Relaxed surfaces of K2Sn2Se3 (I213)

Miller indices refer to the conventional cell with roughly a = 10.0 Å. A slab's termination, or an adsorbate's site, needn't be the most stable one. Unless it was free, the lattice is the bulk crystal's, which may come from another functional.

A (110) slab (16 K, 24 Se and 16 Sn atoms), relaxed in r2SCAN with the first 22 atoms held:
56
Lattice="8.7149 0 0 -2.905 16.4329 0 0 0 29.7913" pbc="T T F"
K 4.6 5.819 12.523
K -1.21 14.036 12.523
Sn 2.71 2.054 13.117
K 6.535 2.054 13.117
K 0.725 10.271 13.117
Sn 5.615 10.271 13.117
Sn 0.065 6.07 13.276
Sn 2.97 14.287 13.276
Se 6.846 7.922 13.627
Se 1.036 16.138 13.627
Se 3.941 3.67 14.896
Se -1.869 11.886 14.896
Se 7.679 2.349 16.165
Se 1.869 10.565 16.165
Sn 2.97 8.124 16.515
Sn -2.84 16.341 16.515
K 4.6 0.686 16.675
Sn 5.875 4.292 16.675
K -1.21 8.902 16.675
Sn 0.065 12.509 16.675
K 1.695 3.765 17.269
K 4.6 11.982 17.269
Se 7.331 1.282 8.705
Se -1.182 14.936 9.069
Se 4.666 7.085 9.236
Sn 6.17 3.617 9.339
Sn -0.058 12.54 9.361
K 2.05 5.004 9.519
K 4.719 13.374 9.607
K -1.146 7.936 10.2
K 1.749 16.225 10.171
Sn 3.533 9.003 10.331
Sn 0.557 0.664 10.372
Se -1.908 11.092 10.811
Se 4.031 2.901 10.898
Se -0.785 4.545 11.224
Se 1.881 12.887 11.186
Se 1.773 7.506 11.754
Se 4.869 15.673 12.131
Se 3.957 15.03 17.725
Se 1.053 7.039 18.069
Se 1.843 0.279 18.552
Se 4.617 8.614 18.598
Se 4.709 3.363 18.925
Se -1.158 11.587 18.952
Sn -0.956 5.776 19.408
Sn 2.114 14.049 19.448
K 7.341 1.522 19.634
K 1.641 10.048 19.567
K 3.268 5.923 20.243
K -2.441 14.314 20.25
Sn 5.629 10.34 20.409
Sn 3.247 1.567 20.473
Se 0.468 4.06 20.491
Se 3.787 12.237 20.763
Se 2.087 16.052 21.139

A (110) slab (8 K, 12 Se and 8 Sn atoms), relaxed in r2SCAN with the first 11 atoms held:
28
Lattice="8.7149 0 0 -2.905 8.2164 0 0 0 28.5223" pbc="T T F"
Se -1.869 7.484 11.848
K 1.695 2.397 12.523
Sn 5.875 1.87 13.117
K 4.6 5.476 13.117
Sn 0.065 6.254 13.276
Se -1.036 3.814 13.627
Se 3.941 2.492 14.896
Se 3.941 6.457 16.165
Sn 0.065 0.092 16.515
Sn 2.71 4.108 16.675
K 6.535 4.108 16.675
Se -1.577 6.688 7.761
Se 1.157 2.399 9.053
K 3.791 0.064 9.198
Sn -2.839 8.093 9.352
Sn 2.957 4.208 9.485
K -1.179 4.468 10.038
Se 4.815 2.749 10.876
Se 1.891 5.844 11.384
K 4.445 0.233 17.07
Se -1.237 6.838 18.223
Se 7.756 1.552 18.549
Se 3.95 3.245 18.976
Sn 0.771 5.528 19.337
K 4.56 6.384 19.541
K 1.845 1.185 20.261
Sn 5.815 1.881 20.36
Se 1.8 7.637 20.623

A (211) slab (12 K, 18 Se and 12 Sn atoms), relaxed in r2SCAN with the first 18 atoms held:
42
Lattice="8.7149 0 0 0 14.2313 0 0 0 28.363" pbc="T T F"
Sn 5.875 7.116 11.888
Sn 5.875 14.072 12.164
K 1.695 7.71 12.415
Se 1.036 11.183 12.367
Se 3.941 5.337 12.51
Se 4.774 9.405 12.805
Se 3.941 1.269 13.394
Se 7.679 6.606 13.832
Sn 2.71 3.558 14.126
K 6.535 3.558 14.126
Sn 2.97 10.833 14.218
K 7.505 10.079 14.469
K 4.6 7.116 15.495
Se 1.869 8.895 15.742
Sn 0.065 0 15.996
Sn 0.065 6.956 16.272
K 4.6 0.594 16.523
Se 3.941 4.068 16.475
Sn 2.918 0.13 7.844
K 7.706 0.591 8.403
Se 1.202 12.554 8.425
Se 1.821 2.537 8.907
Se 1.252 8.409 9.315
Se 4.843 13.878 9.726
K 3.631 10.629 9.866
Sn 8.597 10.376 9.953
K 4.668 3.015 10.375
Sn 0.669 3.75 10.849
K 1.66 14.15 11.426
Se 7.608 1.925 11.511
Se 6.858 12.508 16.412
Se 7.724 2.298 16.988
Sn 5.184 10.589 17.413
Se 6.909 8.44 17.603
Se 1.693 13.664 18.138
K 0.585 10.589 18.169
Sn 5.838 3.594 18.39
K 1.813 2.817 18.6
K 7.27 13.984 19.444
Se 4.687 1.685 19.871
Se 5.063 11.561 19.892
Sn 3.359 13.564 20.297

A (321) slab (16 K, 24 Se and 16 Sn atoms), relaxed in r2SCAN with the first 23 atoms held:
56
Lattice="8.7149 0 0 -2.905 21.7387 0 0 0 27.9034" pbc="T T F"
Se 1.869 12.978 11.802
Se 4.774 19.686 11.901
Sn -0.195 6.987 11.995
K 3.63 6.987 11.995
Sn 2.97 17.683 12.055
Se 4.774 10.036 12.282
Sn 5.875 3.14 13.159
Se 3.941 1.276 13.434
Sn 0.065 14.114 13.46
Se 1.036 18.853 13.532
K 4.6 13.327 13.564
K 1.695 3.624 13.789
K 1.695 10.223 14.011
Se 1.036 7.044 14.397
Se 4.774 5.215 14.492
Se -1.036 11.923 14.59
Sn 5.875 9.919 14.745
Sn -0.195 20.962 14.684
K 3.63 20.962 14.684
Se 7.679 2.272 14.971
Sn 5.875 17.115 15.848
Sn 2.97 6.35 16.149
Se 3.941 15.251 16.123
Sn 0.062 18.904 7.886
Se -1.586 16.982 8.059
Se -1.702 12.874 8.191
K 4.862 19.133 8.512
K 0.812 14.737 9.115
Sn 5.697 14.637 9.286
Se -1.075 21.008 9.491
Se 1.99 18.022 9.616
Sn 2.943 10.88 10.449
Se 1.174 8.99 10.718
K 1.837 21.136 10.895
Se 0.877 4.926 11.043
K -1.165 11.323 10.968
K -1.159 17.876 11.303
Sn -2.226 21.696 11.654
Se -1.881 14.853 11.83
K 7.608 5.575 16.116
Se 3.981 11.082 16.405
K 1.422 17.283 16.399
K 4.634 2.425 16.626
Sn 2.242 13.161 16.558
Sn 0.67 1.713 16.908
Se 0.997 21.005 17.093
Se 4.859 19.234 17.204
Se 1.812 3.995 17.298
K 6.425 13.08 17.293
Se -1.347 16.149 17.969
Sn 2.935 20.102 18.831
K -1.102 19.315 18.981
Se 1.97 13.652 19.205
K 4.285 16.061 19.255
Se 1.778 17.987 19.919
Sn 0.388 15.594 19.989
